Relaxed structures from a DFT study of the fcc Rh(111) / C40 NbSi2(0001) junction

They can include metastable forms and reference structures, such as a clean host or a free molecule. Learned potentials proposed many of the starting structures, and made any amorphous part.

The stack (5 Nb, 15 Rh and 10 Si atoms), relaxed in r2SCAN under constraints:
30
Lattice="4.7246 0 0 -2.3623 4.0916 0 0 0 33" pbc="T T F"
Rh 3.15 0 6.5
Rh 0.787 1.364 6.5
Rh -1.575 2.728 6.5
Rh 1.575 0 8.677
Rh -0.787 1.364 8.677
Rh 1.575 2.728 8.677
Rh 4.713 0.002 10.833
Rh 2.346 1.363 10.817
Rh -0.009 2.73 10.824
Rh 3.14 0.021 12.997
Rh 0.763 1.367 13.015
Rh 3.138 2.706 12.986
Rh 1.637 2.753 15.171
Rh -0.737 4.055 15.168
Rh -0.739 1.354 15.473
Si -0.785 2.789 17.306
Si 1.681 4.017 17.309
Nb 1.629 1.358 17.4
Si 0.423 0.604 19.558
Si 2.832 2.118 19.558
Nb 0.447 3.407 19.557
Si 1.642 0.065 21.771
Nb -0.735 1.359 21.761
Si 1.612 2.652 21.771
Si 2.753 0.708 23.964
Si 0.496 2.01 23.964
Nb -1.919 3.405 23.964
Si 0.496 0.708 26.17
Si 2.753 2.01 26.17
Nb 0.443 3.405 26.17

The stack (5 Nb, 15 Rh and 10 Si atoms), relaxed in r2SCAN under constraints:
30
Lattice="4.7246 0 0 -2.3623 4.0916 0 0 0 33" pbc="T T F"
Rh 3.15 0 6.5
Rh 0.787 1.364 6.5
Rh -1.575 2.728 6.5
Rh 1.575 0 8.677
Rh -0.787 1.364 8.677
Rh 1.575 2.728 8.677
Rh 2.358 1.367 10.826
Rh 0.004 2.73 10.816
Rh -2.357 4.086 10.817
Rh 3.123 0.035 12.98
Rh 0.803 1.362 13.015
Rh 3.127 2.695 12.993
Rh -0.089 2.767 15.17
Rh 2.262 4.064 15.168
Rh 2.274 1.372 15.482
Si 2.214 2.805 17.308
Si -0.046 4.027 17.309
Nb -0.098 1.368 17.394
Si 3.423 0.614 19.558
Si 1.105 2.127 19.558
Nb -1.279 3.416 19.561
Si 4.641 0.078 21.773
Nb 2.264 1.371 21.762
Si -0.112 2.665 21.773
Si 1.03 0.72 23.967
Si 3.498 2.022 23.967
Nb 1.083 3.417 23.967
Si 3.498 0.72 26.173
Si 1.03 2.022 26.173
Nb -1.279 3.417 26.173

The stack (5 Nb, 15 Rh and 10 Si atoms), relaxed in r2SCAN under constraints:
30
Lattice="4.7246 0 0 -2.3623 4.0916 0 0 0 33" pbc="T T F"
Rh 3.15 0 6.5
Rh 0.787 1.364 6.5
Rh -1.575 2.728 6.5
Rh 1.575 0 8.677
Rh -0.787 1.364 8.677
Rh 1.575 2.728 8.677
Rh 4.709 0.005 10.816
Rh 2.356 1.375 10.816
Rh -0.002 2.731 10.825
Rh 0.775 1.38 13.019
Rh -1.537 2.726 12.979
Rh 0.764 4.058 12.992
Rh 2.446 1.307 15.169
Rh 2.383 3.989 15.166
Rh 0.049 2.655 15.485
Si 3.511 1.97 17.317
Si 1.323 3.319 17.315
Nb 1.235 0.599 17.38
Nb 3.598 0.596 19.556
Si 1.285 1.997 19.568
Si -1.175 3.289 19.568
Si 2.417 1.333 21.777
Nb 0.054 2.644 21.784
Si 2.416 3.954 21.777
Nb 1.234 0.598 23.987
Si 3.544 1.992 23.987
Si 1.287 3.295 23.987
Nb 3.597 0.598 26.193
Si 1.287 1.992 26.193
Si -1.181 3.295 26.193

The stack (5 Nb, 15 Rh and 10 Si atoms), relaxed in r2SCAN under constraints:
30
Lattice="4.7246 0 0 -2.3623 4.0916 0 0 0 33" pbc="T T F"
Rh 3.15 0 6.5
Rh 0.787 1.364 6.5
Rh -1.575 2.728 6.5
Rh 1.575 0 8.677
Rh -0.787 1.364 8.677
Rh 1.575 2.728 8.677
Rh -0.006 0.011 10.817
Rh 2.36 1.367 10.825
Rh -0.016 2.733 10.816
Rh 3.135 0.014 13.019
Rh 0.826 1.364 12.979
Rh 3.128 2.693 12.992
Rh 0.02 2.625 15.168
Rh -2.279 4.036 15.168
Rh 2.411 1.293 15.484
Si 1.144 0.615 17.314
Si -1.046 1.963 17.316
Nb 1.23 3.334 17.381
Si 3.643 0.642 19.569
Si 1.183 1.933 19.569
Nb -1.131 3.333 19.556
Nb 2.411 1.289 21.784
Si 0.049 2.599 21.777
Si -2.312 4.07 21.778
Si 1.179 0.637 23.988
Si -1.078 1.94 23.988
Nb 1.231 3.334 23.988
Si 3.646 0.637 26.194
Si 1.179 1.94 26.194
Nb -1.131 3.334 26.194

One of the parted halves (15 Rh atoms), relaxed in r2SCAN with the first 6 atoms held:
15
Lattice="4.7246 0 0 -2.3623 4.0916 0 0 0 33" pbc="T T F"
Rh 3.15 0 6.5
Rh 0.787 1.364 6.5
Rh -1.575 2.728 6.5
Rh 1.575 0 8.677
Rh -0.787 1.364 8.677
Rh 1.575 2.728 8.677
Rh 2.361 1.364 10.843
Rh -0.002 2.728 10.843
Rh 2.36 4.091 10.843
Rh 3.145 0 13.016
Rh 0.783 1.364 13.015
Rh 3.145 2.728 13.017
Rh 3.929 1.364 15.143
Rh 1.572 2.73 15.143
Rh -0.793 4.089 15.144

One of the parted halves (15 Rh atoms, net moment 3.4 μB), relaxed in r2SCAN with the first 6 atoms held:
15
Lattice="4.7246 0 0 -2.3623 4.0916 0 0 0 33" pbc="T T F"
Rh 3.15 0 6.5
Rh 0.787 1.364 6.5
Rh -1.575 2.728 6.5
Rh 1.575 0 8.677
Rh -0.787 1.364 8.677
Rh 1.575 2.728 8.677
Rh 4.723 0 10.844
Rh 2.361 1.364 10.844
Rh -0.002 2.728 10.844
Rh 3.146 0 13.016
Rh 0.784 1.364 13.016
Rh 3.146 2.728 13.016
Rh 3.933 1.364 15.148
Rh 1.571 2.728 15.147
Rh -0.791 4.091 15.147

One of the parted halves (5 Nb and 10 Si atoms), relaxed in r2SCAN with the first 6 atoms held:
15
Lattice="4.7246 0 0 -2.3623 4.0916 0 0 0 33" pbc="T T F"
Si 2.753 0.708 23.964
Si 0.496 2.01 23.964
Nb -1.919 3.405 23.964
Si 0.496 0.708 26.17
Si 2.753 2.01 26.17
Nb 0.443 3.405 26.17
Si 2.831 0.673 17.322
Si 0.423 2.049 17.32
Nb -1.916 3.406 17.379
Si 0.507 0.693 19.528
Si 2.745 2.026 19.528
Nb 0.445 3.405 19.582
Si 1.62 0.054 21.763
Nb -0.737 1.36 21.75
Si 1.63 2.665 21.763
